Relaxed structures: Fm-3m Co2MnSi(110) on P-43m Cu3TaSe4(110)

2 cells of Co2MnSi(110) on 1 of Cu3TaSe4(110), with [001] along [001]; the film is strained by +0.8% and +0.8% in the plane and −0.9% along its normal. The learned potential PET-MAD placed the film on the substrate, for up to three pairs of terminations. DFT then relaxed up to 6 Å on each side of the interface, with the rest of the substrate held and the rest of the film rigid, and the same atoms of each slab alone.

The interface (24 Co, 15 Cu, 12 Mn, 20 Se, 12 Si and 5 Ta atoms), relaxed in r2SCAN+rVV10:
88
Lattice="5.6194 0 0 0 7.947 0 0 0 44.8" pbc="T T F"
Se 4.286 4.203 6.663
Cu 3.056 6.09 7.159
Se 1.407 2.013 8.611
Ta 2.814 3.965 8.628
Cu 0.009 3.996 8.68
Se 1.389 6.023 8.774
Cu 2.747 1.962 10.632
Se 4.204 3.929 10.643
Se 4.221 0.001 10.652
Cu 2.856 5.931 10.7
Cu 0 0 12.647
Ta 2.81 0 12.647
Se 1.397 1.998 12.647
Se 1.397 5.949 12.647
Se 4.222 0 14.645
Cu 2.81 1.987 14.634
Se 4.222 3.973 14.623
Cu 2.81 5.96 14.634
Se 1.397 1.976 16.62
Cu 0 3.973 16.62
Ta 2.81 3.973 16.62
Se 1.397 5.971 16.62
Se 4.222 0 18.596
Cu 2.81 1.987 18.607
Se 4.222 3.973 18.618
Cu 2.81 5.96 18.607
Cu 0 0 20.594
Ta 2.81 0 20.594
Se 1.397 1.998 20.594
Se 1.397 5.949 20.594
Se 4.193 3.95 22.536
Cu 2.785 1.983 22.591
Cu 2.832 5.936 22.566
Se 4.223 7.944 22.589
Cu 0.106 3.9 24.343
Se 1.391 5.952 24.492
Se 1.488 1.969 24.608
Ta 2.863 3.95 24.618
Se 4.443 3.882 26.507
Cu 2.497 6.061 26.542
Mn 4.271 1.832 28.234
Co 2.808 3.906 28.297
Mn 4.295 5.931 28.318
Co 0.101 3.887 28.437
Co 2.749 7.815 28.37
Co 0.173 7.862 28.378
Si 1.46 1.908 28.49
Si 1.423 5.843 28.559
Co 0.033 1.885 30.338
Co 2.896 1.888 30.323
Mn 1.48 3.869 30.34
Si 4.27 3.872 30.334
Si 4.267 7.854 30.285
Co 0.029 5.863 30.377
Co 2.89 5.86 30.361
Mn 1.462 7.852 30.374
Si 1.463 1.885 32.296
Mn 4.272 1.888 32.309
Co 0.062 3.874 32.294
Co 2.872 3.872 32.297
Si 1.465 5.863 32.311
Mn 4.272 5.859 32.325
Co 0.043 7.849 32.304
Co 2.879 7.847 32.302
Co 0.058 1.882 34.266
Co 2.868 1.882 34.266
Mn 1.463 3.869 34.266
Si 4.273 3.869 34.266
Co 0.058 5.856 34.266
Co 2.868 5.856 34.266
Mn 1.463 7.842 34.266
Si 4.273 7.842 34.266
Si 1.463 1.882 36.218
Mn 4.273 1.882 36.218
Co 0.058 3.869 36.218
Co 2.868 3.869 36.218
Si 1.463 5.856 36.218
Mn 4.273 5.856 36.218
Co 0.058 7.842 36.218
Co 2.868 7.842 36.218
Co 0.058 1.882 38.17
Co 2.868 1.882 38.17
Mn 1.463 3.869 38.17
Si 4.273 3.869 38.17
Co 0.058 5.856 38.17
Co 2.868 5.856 38.17
Mn 1.463 7.842 38.17
Si 4.273 7.842 38.17

The strained slab of Fm-3m Co2MnSi(110) alone (24 Co, 12 Mn and 12 Si atoms), relaxed in r2SCAN+rVV10:
48
Lattice="5.6194 0 0 0 7.947 0 0 0 23.04" pbc="T T F"
Mn 4.274 1.658 6.548
Mn 4.274 5.632 6.548
Co 0.138 3.645 6.633
Co 2.791 3.645 6.633
Co 0.138 7.618 6.633
Co 2.791 7.618 6.633
Si 1.464 1.658 6.705
Si 1.464 5.632 6.705
Si 4.274 3.645 8.529
Si 4.274 7.618 8.529
Co 0.045 1.658 8.59
Co 2.883 1.658 8.59
Mn 1.464 3.645 8.595
Co 0.045 5.632 8.59
Co 2.883 5.632 8.59
Mn 1.464 7.618 8.595
Si 1.464 1.658 10.533
Mn 4.274 1.658 10.544
Co 0.049 3.645 10.537
Co 2.88 3.645 10.537
Si 1.464 5.632 10.533
Mn 4.274 5.632 10.544
Co 0.049 7.618 10.537
Co 2.88 7.618 10.537
Co 0.06 1.658 12.496
Co 2.869 1.658 12.496
Mn 1.464 3.645 12.496
Si 4.274 3.645 12.496
Co 0.06 5.632 12.496
Co 2.869 5.632 12.496
Mn 1.464 7.618 12.496
Si 4.274 7.618 12.496
Si 1.464 1.658 14.448
Mn 4.274 1.658 14.448
Co 0.06 3.645 14.448
Co 2.869 3.645 14.448
Si 1.464 5.632 14.448
Mn 4.274 5.632 14.448
Co 0.06 7.618 14.448
Co 2.869 7.618 14.448
Co 0.06 1.658 16.401
Co 2.869 1.658 16.401
Mn 1.464 3.645 16.401
Si 4.274 3.645 16.401
Co 0.06 5.632 16.401
Co 2.869 5.632 16.401
Mn 1.464 7.618 16.401
Si 4.274 7.618 16.401
